Relaxed structures from a DFT study of interstitial H near the interface of amorphous Al2O3 on amorphous In3GaZn2O8

They can include metastable forms and reference structures, such as a clean host or a free molecule. Learned potentials proposed many of the starting structures, and made any amorphous part.

A periodic cell (Al52Ga10HIn30O158Zn20, charge +1), relaxed in r2SCAN:
271
Lattice="11 0 0 0 11 0 0 0 26.1985" pbc="T T T"
O 7.533 9.444 0.239
O 0.343 10.099 0.214
In 8.244 3.469 0.308
In 2.539 3.657 0.646
O 5.555 7.1 0.625
Zn 3.574 0.274 0.727
Zn 6.856 0.193 0.777
Ga 5.722 5.198 1.035
O 9.104 5.184 0.982
O 5.939 3.133 1.149
In 10.851 6.248 1.149
In 9.393 9.226 1.1
In 3.494 7.434 1.16
O 1.333 7.763 1.193
O 3.814 5.194 1.381
Zn 0.028 2.252 1.584
O 9.166 2.239 1.666
O 3.305 9.619 1.739
O 3.351 1.945 1.806
Zn 1.362 9.752 1.99
O 5.882 0.042 2.444
O 9.368 7.527 2.373
O 1.299 3.429 2.501
O 0.88 0.672 2.626
O 8.885 10.545 2.641
O 6.51 5.56 2.745
Zn 8.429 5.668 2.723
In 5.28 2.047 2.809
O 4.101 7.206 3.232
Zn 4.063 5.098 3.336
Ga 2.276 1.736 3.381
O 0.403 6.31 3.4
H 1.286 6.7 3.357
Zn 8.838 2.695 3.482
In 4.359 9.611 3.54
Ga 10.357 0.029 3.642
O 0.238 9.342 3.635
O 7.124 1.977 3.924
O 9.406 4.476 4.014
Ga 10.109 7.746 4.088
O 3.656 0.569 4.18
O 4.65 3.512 4.194
In 7.302 10.712 4.18
In 0.581 4.289 4.331
O 6.158 8.955 4.296
In 6.365 6.898 4.473
O 10.035 1.54 4.597
O 2.564 5.286 4.804
O 1.778 2.537 4.994
Zn 3.23 7.028 4.982
O 8.497 7.143 4.984
O 3.111 8.91 5.279
Zn 1.234 9.333 5.359
In 6.32 2.934 5.598
O 8.939 10.179 5.559
O 6.795 5.074 5.675
O 10.863 7.989 5.824
O 6.387 0.51 5.994
Zn 4.339 0.577 6
In 8.928 5.034 6.058
In 3.113 3.854 6.181
O 4.912 6.923 6.17
O 0.078 4.841 6.287
In 9.181 1.09 6.481
Zn 1.229 1.508 6.592
O 4.567 2.433 6.632
O 8.133 3.006 6.727
O 1.14 10.59 6.796
In 8.885 8.43 6.857
Zn 0.414 6.55 7.067
Zn 5.774 5.496 7.283
In 4.006 8.444 7.255
O 10.648 1.98 7.535
O 9.362 6.457 7.639
O 4.303 10.471 7.664
O 2.146 2.814 7.76
O 1.827 7.786 7.841
O 7.101 8.735 7.948
In 6.446 10.815 8.024
O 4.128 4.768 8.079
Ga 0.943 9.477 8.212
O 8.38 0.573 8.375
In 4.017 2.584 8.718
In 7.783 2.823 8.841
O 10.181 9.143 8.754
O 5.967 1.764 8.931
O 6.81 4.879 8.871
In 0.387 3.055 9.104
Zn 8.622 5.635 9.237
O 4.395 8.13 9.303
O 9.442 3.892 9.678
Zn 2.294 7.536 9.809
O 1.83 9.701 9.823
In 6.599 8.225 9.964
In 3.973 10.202 9.955
O 3.248 1.152 10.052
In 4.838 5.233 10.056
In 9.261 0.111 10.188
O 6.115 10.267 10.191
Ga 10.173 8.071 10.328
O 10.841 1.389 10.396
O 1.851 3.769 10.381
O 8.516 7.229 10.4
O 0.549 6.928 10.594
Zn 1.47 0.464 10.678
O 4.649 3.289 10.729
Zn 5.982 1.709 10.949
O 7.963 1.706 10.864
O 3.221 6.347 11.046
O 6.032 6.523 11.152
O 9.869 9.539 11.499
Ga 3.002 2.753 11.558
In 9.252 2.966 11.847
In 1.451 5.332 11.837
O 3.738 9.568 12.029
Zn 7.891 6.383 12.132
O 2.086 1.304 12.333
In 4.502 7.504 12.3
O 10.856 4.033 12.399
O 7.938 4.526 12.563
O 6.264 8.613 12.639
O 5.304 1.262 12.687
O 2.904 4.09 12.837
Zn 5.528 10.382 12.816
O 10 1.409 13.291
Ga 9.919 8.982 13.287
O 8.701 7.581 13.469
Ga 0.818 1.446 13.61
O 0.62 8.39 13.714
In 2.45 9.485 13.653
O 0.924 5.676 14.009
O 3.405 7.546 14
Al 10.957 4.243 14.128
Ga 5.875 2.088 14.204
O 5.674 3.93 14.235
Al 7.531 4.232 14.26
Zn 3.836 4.517 14.356
O 7.688 2.43 14.463
In 7.129 8.505 14.567
O 1.294 10.958 14.585
O 0.908 2.896 14.734
O 6.334 10.448 14.671
O 9.396 9.931 14.809
Al 0.744 7.102 14.937
O 9.428 4.525 14.965
In 9.123 1.088 15.207
O 7.271 5.726 15.33
O 3.05 9.395 15.724
O 10.196 7.261 15.839
O 5.225 1.581 15.916
O 4.035 5.776 15.9
Al 8.966 5.969 15.929
Al 3.63 7.644 15.851
O 5.608 7.69 15.933
O 1.907 6.897 16.218
Al 6.123 0.069 16.282
O 2.982 3.536 16.283
Al 9.751 8.964 16.297
Al 1.8 10.531 16.276
Al 5.761 5.858 16.375
Al 1.202 2.655 16.49
O 8.066 8.476 16.614
O 10.365 2.073 16.695
Al 2.358 5.204 16.693
O 7.806 0.405 16.784
O 2.027 1.154 16.885
Al 4.52 2.883 16.941
O 0.265 9.724 16.941
O 0.62 4.319 17.062
O 5.726 4.188 17.21
Al 9.76 3.581 17.43
O 5.479 9.857 17.394
O 8.871 5.158 17.501
Al 6.524 8.284 17.48
O 8.021 2.888 17.848
O 3.84 7.759 17.862
O 6.611 6.415 17.961
Al 7.253 4.468 18.108
O 2.566 10.265 18.218
Al 7.895 1.228 18.341
Al 4.066 9.415 18.338
O 4.184 2.042 18.436
O 2.525 5.314 18.451
Al 2.519 1.147 18.703
Al 0.809 9.621 18.676
O 1.404 2.582 18.835
Al 2.691 6.973 18.946
Al 1.085 4.383 19.088
O 6.449 0.61 19.172
O 10.162 3.502 19.226
O 1.306 8.005 19.172
O 6.81 8.563 19.24
O 10.128 9.089 19.282
O 9.3 0.888 19.372
O 0.008 5.755 19.489
O 0.757 0.21 19.57
Al 10.86 1.859 19.551
Al 7.196 6.833 19.687
Al 5.045 1.559 19.935
O 7.484 4.757 19.874
Al 10.646 7.446 19.937
Al 9.411 5.049 20.026
O 8.898 6.823 20.087
O 4.508 9.379 20.138
Al 6.356 10.011 20.282
Al 9.449 10.355 20.26
O 3.337 0.894 20.386
O 3.406 6.798 20.548
O 5.878 2.862 20.927
O 1.809 4.325 20.909
O 5.907 6.414 20.864
O 7.945 10.209 21.079
O 0.396 1.91 21.295
Al 6.1 4.665 21.293
Al 4.793 7.782 21.292
O 5.544 0.384 21.394
Al 0.917 0.194 21.46
Al 3.765 10.499 21.468
Al 2.925 5.505 21.635
O 0.15 7.431 21.649
O 2.056 9.836 21.559
O 9.785 4.649 21.73
O 10.382 10.393 21.737
O 6.131 8.787 21.97
Al 1.359 3.094 22.089
Al 6.419 1.725 22.246
O 4.341 4.573 22.19
Al 1.698 8.154 22.401
Al 0.136 5.759 22.587
O 3.605 8.265 22.601
Al 7.544 9.507 22.641
O 8.111 2.161 22.689
O 7.156 4.79 22.811
O 1.908 6.312 22.825
Al 8.723 3.893 22.926
O 2.759 2.376 22.96
O 3.954 10.883 23.29
O 0.972 0.419 23.43
O 0.696 4.048 23.367
Al 10.435 9.96 23.419
Al 4.105 3.393 23.497
O 8.97 8.851 23.465
O 7.024 10.971 23.626
O 5.551 2.369 23.671
Al 2.624 0.841 23.858
O 0.744 8.811 23.888
O 10.053 5.96 23.959
O 4.988 6.384 24.08
Al 8.345 1.214 24.219
Al 6.534 5.703 24.224
Al 4.105 7.838 24.222
Al 5.368 10.713 24.342
Al 9.249 7.376 24.454
O 9.778 0.244 24.565
O 9.291 3.436 24.573
O 7.549 7.051 24.843
O 5.35 9.024 24.831
Al -0.001 3.901 24.955
Al 0.487 0.614 25.312
O 3.951 3.353 25.276
O 2.802 8.014 25.384
O 2.308 0.604 25.533
O 7.408 1.72 25.637
Al 5.627 2.552 25.587
O 6.528 4.529 25.55
Al 1.043 8.475 25.648
O 5.149 0.704 25.803
O 0.396 2.325 25.824
Al 6.529 8.146 25.832
O 10.235 7.825 25.867
O 0.917 4.875 26.141

A periodic cell (Al52Ga10HIn30O158Zn20, charge +1), relaxed in r2SCAN:
271
Lattice="11 0 0 0 11 0 0 0 26.1985" pbc="T T T"
O 0.405 10.102 0.222
In 8.284 3.475 0.286
O 7.532 9.434 0.252
In 2.546 3.725 0.616
O 5.611 7.092 0.64
Zn 6.905 0.197 0.813
Zn 3.622 0.357 0.761
Ga 5.742 5.188 1.048
O 9.117 5.201 0.98
O 5.951 3.153 1.133
In 3.569 7.429 1.126
O 1.33 7.6 1.247
In 9.371 9.111 1.152
O 3.852 5.198 1.415
In 0.02 5.84 1.433
Zn 0.018 2.392 1.595
O 9.149 2.263 1.694
O 3.244 9.674 1.726
O 3.27 2.041 1.912
Zn 1.385 10.149 1.94
H 1.064 7.841 2.153
O 0.993 3.973 2.27
O 5.817 0.095 2.425
O 9.463 7.449 2.425
O 8.845 10.538 2.592
O 0.824 0.88 2.668
Zn 8.398 5.714 2.722
In 5.333 2.111 2.793
O 6.473 5.59 2.789
O 3.946 7.278 3.177
Zn 4.161 5.173 3.419
Ga 2.358 1.615 3.515
Zn 8.86 2.754 3.514
O 0.622 6.545 3.595
O 0.286 9.44 3.561
In 4.277 9.482 3.572
Ga 10.258 0.041 3.672
O 7.157 1.971 3.936
O 9.443 4.539 4.005
Ga 10.194 7.698 4.138
O 4.701 3.497 4.198
O 6.149 8.935 4.21
In 7.247 10.717 4.159
O 3.549 0.399 4.277
In 0.656 4.444 4.332
Zn 2.372 7.112 4.382
O 10.036 1.571 4.617
In 6.41 6.903 4.596
O 2.68 5.277 4.818
O 1.776 2.622 4.926
O 8.536 7.159 5.03
O 2.966 8.749 5.229
Zn 1.192 9.5 5.349
O 8.95 10.217 5.477
In 6.311 2.9 5.624
O 6.851 5.018 5.684
O 10.863 8.112 5.878
O 6.363 0.492 5.989
Zn 4.317 0.527 6.056
In 8.961 5.008 6.075
In 3.142 3.925 6.247
O 0.118 4.886 6.298
O 5.118 6.923 6.264
In 9.166 1.094 6.483
Zn 1.184 1.607 6.551
O 4.524 2.397 6.622
O 8.123 2.983 6.751
In 8.908 8.447 6.85
O 1.158 10.672 6.836
Zn 0.392 6.594 7.096
In 3.904 8.286 7.144
Zn 5.864 5.497 7.33
O 10.617 2.048 7.518
O 4.297 10.329 7.613
O 9.379 6.449 7.656
O 2.132 2.844 7.759
O 1.798 7.783 7.86
O 7.17 8.751 7.95
In 6.433 10.776 8.014
O 4.174 4.733 8.087
Ga 0.947 9.496 8.21
O 8.375 0.55 8.366
In 4.006 2.553 8.72
O 10.188 9.159 8.765
O 5.96 1.727 8.917
In 7.784 2.796 8.86
O 6.838 4.846 8.914
In 0.387 3.038 9.129
O 4.385 8.052 9.242
Zn 8.654 5.613 9.258
O 9.447 3.866 9.712
Zn 2.289 7.521 9.818
O 1.822 9.667 9.833
In 6.578 8.174 9.903
In 3.964 10.124 9.886
O 3.268 1.088 10.017
In 4.828 5.215 10.066
In 9.272 0.085 10.172
O 6.094 10.216 10.173
Ga 10.17 8.063 10.328
O 10.865 1.345 10.374
O 1.857 3.756 10.394
O 8.512 7.22 10.4
O 0.537 6.908 10.596
Zn 1.504 0.445 10.677
O 4.644 3.26 10.728
Zn 5.968 1.646 10.928
O 7.963 1.677 10.863
O 3.212 6.329 11.057
O 6.026 6.513 11.15
O 9.868 9.525 11.505
Ga 3.009 2.761 11.578
In 1.437 5.324 11.846
In 9.229 2.958 11.864
O 3.732 9.546 12.007
Zn 7.879 6.394 12.136
O 2.101 1.308 12.329
In 4.497 7.493 12.3
O 10.853 4.008 12.411
O 7.941 4.535 12.58
O 5.305 1.243 12.682
O 6.251 8.591 12.669
Zn 5.515 10.36 12.805
O 2.903 4.097 12.851
O 10.003 1.401 13.29
Ga 9.917 8.975 13.289
O 8.701 7.575 13.483
Ga 0.822 1.448 13.601
In 2.45 9.476 13.641
O 0.619 8.386 13.72
O 0.909 5.67 14.016
O 3.4 7.54 14.003
Al 10.95 4.232 14.139
Ga 5.881 2.071 14.195
O 5.675 3.916 14.239
Al 7.526 4.228 14.271
Zn 3.846 4.52 14.362
O 7.693 2.424 14.455
In 7.13 8.512 14.576
O 1.297 10.955 14.57
O 0.906 2.887 14.741
O 6.338 10.458 14.67
O 9.396 9.928 14.813
Al 0.741 7.1 14.941
O 9.427 4.512 14.994
In 9.128 1.083 15.208
O 7.269 5.719 15.344
O 3.051 9.398 15.719
Al 3.63 7.649 15.849
O 5.229 1.585 15.915
O 4.037 5.779 15.903
Al 8.963 5.97 15.94
O 10.196 7.259 15.851
O 5.608 7.696 15.941
O 1.908 6.9 16.22
Al 6.125 0.074 16.281
O 2.982 3.537 16.286
Al 9.751 8.964 16.301
Al 1.798 10.532 16.261
Al 5.76 5.866 16.385
Al 1.203 2.652 16.498
O 8.066 8.479 16.624
O 10.365 2.069 16.704
Al 2.361 5.206 16.689
O 7.806 0.408 16.79
O 2.03 1.149 16.879
Al 4.522 2.884 16.938
O 0.267 9.728 16.939
O 0.62 4.322 17.063
O 5.722 4.193 17.218
Al 9.758 3.584 17.423
O 5.48 9.867 17.4
O 8.871 5.165 17.518
Al 6.521 8.293 17.485
O 8.018 2.892 17.85
O 3.842 7.77 17.864
O 6.606 6.423 17.967
Al 7.25 4.471 18.111
O 2.57 10.269 18.227
Al 7.897 1.231 18.346
Al 4.07 9.422 18.348
O 4.185 2.038 18.431
O 2.527 5.322 18.445
Al 2.52 1.145 18.698
Al 0.81 9.628 18.674
O 1.403 2.581 18.818
Al 2.689 6.982 18.938
Al 1.088 4.386 19.077
O 6.453 0.617 19.187
O 10.164 3.506 19.223
O 1.301 8.009 19.166
O 6.804 8.573 19.247
O 10.128 9.102 19.288
O 9.298 0.894 19.384
Al 10.861 1.861 19.545
O 0.015 5.757 19.5
O 0.758 0.213 19.573
Al 7.191 6.843 19.686
Al 5.042 1.567 19.933
O 7.474 4.765 19.876
Al 10.643 7.454 19.929
Al 9.407 5.056 20.01
O 8.897 6.83 20.067
O 4.511 9.393 20.154
Al 6.36 10.021 20.293
Al 9.454 10.363 20.274
O 3.336 0.908 20.392
O 3.405 6.819 20.543
O 5.867 2.877 20.921
O 1.84 4.317 20.877
O 5.905 6.432 20.87
O 7.949 10.202 21.094
O 0.409 1.914 21.288
Al 6.095 4.681 21.287
Al 4.787 7.797 21.301
O 5.544 0.396 21.409
Al 0.925 0.201 21.465
Al 3.768 10.521 21.481
Al 2.925 5.513 21.617
O 0.137 7.449 21.644
O 2.063 9.844 21.564
O 9.755 4.67 21.721
O 10.388 10.411 21.754
O 6.124 8.792 21.996
Al 1.386 3.097 22.062
Al 6.409 1.749 22.238
O 4.345 4.6 22.192
Al 1.691 8.159 22.39
Al 0.125 5.769 22.562
O 3.596 8.258 22.624
O 8.104 2.146 22.691
Al 7.554 9.492 22.653
O 7.141 4.791 22.808
O 1.901 6.318 22.798
Al 8.706 3.887 22.908
O 2.776 2.398 22.964
O 0.689 4.058 23.304
O 3.951 10.894 23.311
Al 10.438 9.961 23.433
O 0.995 0.437 23.455
Al 4.115 3.423 23.501
O 8.985 8.843 23.472
O 5.559 2.39 23.668
O 7.027 10.937 23.661
Al 2.64 0.878 23.887
O 0.755 8.817 23.884
O 10.089 5.964 23.97
O 4.972 6.38 24.139
Al 8.336 1.185 24.218
Al 6.532 5.708 24.227
Al 4.063 7.823 24.248
Al 5.364 10.704 24.364
O 9.291 3.475 24.549
Al 9.274 7.37 24.487
O 9.791 0.251 24.576
O 7.553 7.062 24.823
Al 10.996 3.986 24.893
O 5.296 9.019 24.876
Al 0.49 0.669 25.317
O 3.976 3.373 25.281
O 2.743 7.967 25.434
O 6.556 4.532 25.549
O 2.32 0.71 25.576
O 7.425 1.724 25.637
Al 5.656 2.568 25.573
Al 0.977 8.46 25.643
O 5.161 0.729 25.807
O 0.362 2.393 25.821
Al 6.534 8.15 25.818
O 10.246 7.849 25.884
O 1.014 4.969 25.974

A periodic cell (Al52Ga10HIn30O158Zn20, net moment 1 μB), relaxed in r2SCAN:
271
Lattice="11 0 0 0 11 0 0 0 26.1985" pbc="T T T"
O 7.538 9.453 0.229
O 0.32 10.065 0.202
In 8.191 3.473 0.361
O 5.526 7.121 0.613
Zn 3.583 0.257 0.725
In 2.53 3.644 0.668
Zn 6.879 0.214 0.765
Ga 5.703 5.218 1.028
O 9.071 5.192 0.962
O 5.934 3.136 1.146
In 10.839 6.22 1.145
In 9.392 9.203 1.094
In 3.467 7.435 1.16
O 1.309 7.743 1.171
O 3.799 5.195 1.374
Zn 0.016 2.185 1.619
O 9.155 2.228 1.664
O 3.289 9.608 1.733
O 3.341 1.927 1.799
Zn 1.348 9.736 1.996
O 5.882 0.04 2.414
O 9.377 7.509 2.36
O 1.284 3.401 2.495
O 8.894 10.532 2.633
O 0.87 0.633 2.653
O 6.5 5.567 2.727
Zn 8.421 5.663 2.727
In 5.27 2.036 2.81
O 4.073 7.205 3.225
Zn 4.065 5.105 3.339
Ga 2.274 1.702 3.386
O 0.403 6.278 3.386
H 1.296 6.65 3.369
Zn 8.841 2.68 3.49
In 4.355 9.593 3.535
O 0.243 9.303 3.635
Ga 10.333 10.976 3.708
O 7.12 1.968 3.916
O 9.4 4.469 4.004
Ga 10.126 7.716 4.083
O 3.677 0.562 4.169
O 4.654 3.513 4.186
In 7.298 10.706 4.16
In 0.577 4.258 4.335
O 6.169 8.943 4.263
In 6.373 6.891 4.482
O 10.053 1.547 4.593
O 2.556 5.278 4.797
O 1.79 2.518 4.994
Zn 3.232 7.02 4.994
O 8.51 7.134 4.976
O 3.127 8.908 5.284
Zn 1.248 9.307 5.363
O 8.993 10.185 5.506
In 6.324 2.928 5.595
O 6.802 5.066 5.672
O 10.879 7.961 5.825
O 6.404 0.489 5.99
Zn 4.351 0.558 6
In 8.932 5.027 6.058
In 3.122 3.848 6.175
O 4.92 6.916 6.17
O 0.075 4.817 6.29
In 9.182 1.094 6.474
Zn 1.245 1.489 6.596
O 4.572 2.416 6.626
O 8.141 3.002 6.726
In 8.907 8.428 6.848
O 1.152 10.57 6.795
Zn 0.422 6.526 7.078
Zn 5.784 5.493 7.286
In 4.01 8.432 7.269
O 10.663 1.939 7.549
O 9.373 6.452 7.64
O 4.308 10.465 7.675
O 2.152 2.81 7.759
O 1.831 7.77 7.857
O 7.12 8.734 7.941
In 6.451 10.809 8.03
O 4.139 4.755 8.081
Ga 0.951 9.466 8.219
O 8.383 0.572 8.369
In 4.024 2.578 8.715
In 7.788 2.817 8.842
O 10.187 9.142 8.766
O 5.969 1.756 8.934
O 6.82 4.873 8.876
In 0.394 3.051 9.096
Zn 8.632 5.632 9.235
O 4.405 8.12 9.321
O 9.454 3.888 9.683
Zn 2.303 7.52 9.819
O 1.834 9.701 9.833
In 6.613 8.215 9.959
In 3.975 10.202 9.959
O 3.242 1.157 10.061
In 4.852 5.229 10.057
In 9.261 0.095 10.184
O 6.12 10.259 10.205
Ga 10.185 8.063 10.338
O 10.826 1.4 10.421
O 1.847 3.758 10.393
O 8.531 7.216 10.414
O 0.563 6.922 10.621
Zn 1.456 0.461 10.678
O 4.656 3.285 10.735
O 7.966 1.703 10.869
Zn 5.99 1.716 10.954
O 3.231 6.332 11.061
O 6.047 6.511 11.17
O 9.888 9.527 11.516
Ga 3.006 2.734 11.552
In 9.28 2.956 11.831
In 1.458 5.318 11.848
O 3.747 9.564 12.038
Zn 7.898 6.366 12.138
O 2.088 1.287 12.339
In 4.511 7.503 12.299
O 10.855 4.042 12.43
O 7.97 4.513 12.597
O 5.309 1.258 12.696
O 6.273 8.609 12.654
O 2.902 4.063 12.846
Zn 5.544 10.379 12.802
O 10.006 1.408 13.306
Ga 9.927 8.96 13.293
O 8.71 7.557 13.493
Ga 0.824 1.436 13.616
O 0.628 8.376 13.737
In 2.454 9.478 13.653
O 3.413 7.542 14.005
O 0.944 5.656 14.051
Ga 5.88 2.073 14.215
Al 10.965 4.231 14.158
O 5.68 3.918 14.251
Al 7.537 4.213 14.281
Zn 3.844 4.508 14.349
O 7.689 2.417 14.497
In 7.138 8.508 14.57
O 1.296 10.946 14.592
O 0.919 2.879 14.747
O 6.343 10.451 14.678
O 9.397 9.915 14.816
O 9.448 4.496 15.039
Al 0.752 7.093 14.958
In 9.134 1.073 15.212
O 7.28 5.704 15.352
O 3.06 9.391 15.732
Al 3.637 7.64 15.85
O 5.229 1.573 15.931
O 4.036 5.768 15.897
O 10.207 7.252 15.864
O 5.613 7.681 15.935
Al 8.967 5.972 15.955
O 1.918 6.902 16.239
Al 6.131 0.064 16.289
O 2.987 3.528 16.295
Al 9.755 8.956 16.306
Al 1.807 10.524 16.277
Al 5.76 5.85 16.377
Al 1.215 2.646 16.503
O 8.071 8.457 16.623
O 10.377 2.058 16.706
Al 2.364 5.199 16.692
O 7.816 0.39 16.792
O 2.042 1.144 16.889
O 0.271 9.721 16.943
Al 4.521 2.876 16.951
O 0.627 4.318 17.053
O 5.72 4.184 17.221
Al 9.762 3.587 17.391
O 5.482 9.849 17.395
O 8.874 5.17 17.536
Al 6.523 8.275 17.481
O 8.021 2.891 17.825
O 3.848 7.75 17.871
O 6.603 6.411 17.964
Al 7.249 4.465 18.11
O 2.57 10.26 18.227
Al 7.896 1.235 18.336
Al 4.067 9.407 18.337
O 4.185 2.042 18.449
O 2.528 5.307 18.453
Al 2.523 1.144 18.709
Al 0.813 9.622 18.677
O 1.41 2.582 18.824
Al 2.688 6.969 18.947
Al 1.078 4.382 19.077
O 6.447 0.619 19.161
O 10.17 3.503 19.193
O 1.306 8.006 19.174
O 6.804 8.56 19.241
O 10.125 9.092 19.273
O 9.298 0.893 19.367
Al 10.858 1.861 19.534
O 0.009 5.763 19.462
O 0.755 0.213 19.563
Al 7.187 6.829 19.689
O 7.474 4.754 19.873
Al 10.638 7.447 19.923
Al 5.048 1.565 19.95
Al 9.408 5.046 19.976
O 8.893 6.82 20.067
O 4.503 9.378 20.137
Al 6.349 10.016 20.273
Al 9.445 10.359 20.251
O 3.327 0.9 20.394
O 3.391 6.798 20.558
O 5.877 2.86 20.946
O 1.788 4.329 20.917
O 5.898 6.414 20.865
O 7.939 10.214 21.065
O 0.389 1.911 21.281
Al 6.101 4.66 21.302
Al 4.786 7.782 21.3
O 5.543 0.387 21.379
Al 0.913 0.197 21.457
O 2.047 9.834 21.546
Al 3.76 10.5 21.462
Al 2.906 5.507 21.646
O 0.128 7.434 21.64
O 9.808 4.631 21.665
O 10.375 10.396 21.729
O 6.122 8.8 21.975
Al 1.329 3.099 22.095
O 4.326 4.578 22.195
Al 6.448 1.709 22.27
Al 1.678 8.156 22.393
Al 0.09 5.753 22.556
O 3.585 8.267 22.598
Al 7.524 9.556 22.642
O 8.123 2.245 22.67
O 7.154 4.832 22.816
O 1.863 6.304 22.829
O 2.733 2.391 22.971
Al 8.761 4.009 22.954
O 3.954 10.896 23.273
O 0.973 0.423 23.413
O 0.637 4.035 23.38
Al 10.405 9.967 23.412
Al 4.095 3.394 23.496
O 8.939 8.868 23.463
O 7.016 0.052 23.58
O 5.541 2.379 23.669
O 9.847 5.897 23.828
Al 2.622 0.841 23.852
O 0.718 8.814 23.872
O 4.96 6.405 24.067
Al 8.437 1.387 24.229
Al 6.503 5.725 24.225
Al 4.098 7.87 24.223
Al 5.378 10.753 24.325
Al 9.198 7.367 24.425
O 9.782 0.271 24.549
O 9.29 3.329 24.585
O 7.509 7.073 24.849
O 5.348 9.058 24.817
Al 0.007 3.786 24.985
Al 0.496 0.566 25.31
O 3.932 3.35 25.276
O 2.786 8.023 25.371
O 2.312 0.541 25.518
O 6.503 4.544 25.544
O 7.399 1.738 25.633
Al 5.612 2.556 25.583
Al 1.023 8.453 25.633
O 5.142 0.719 25.794
O 10.23 7.77 25.816
Al 6.508 8.174 25.837
O 0.421 2.261 25.852
O 0.882 4.834 26.126
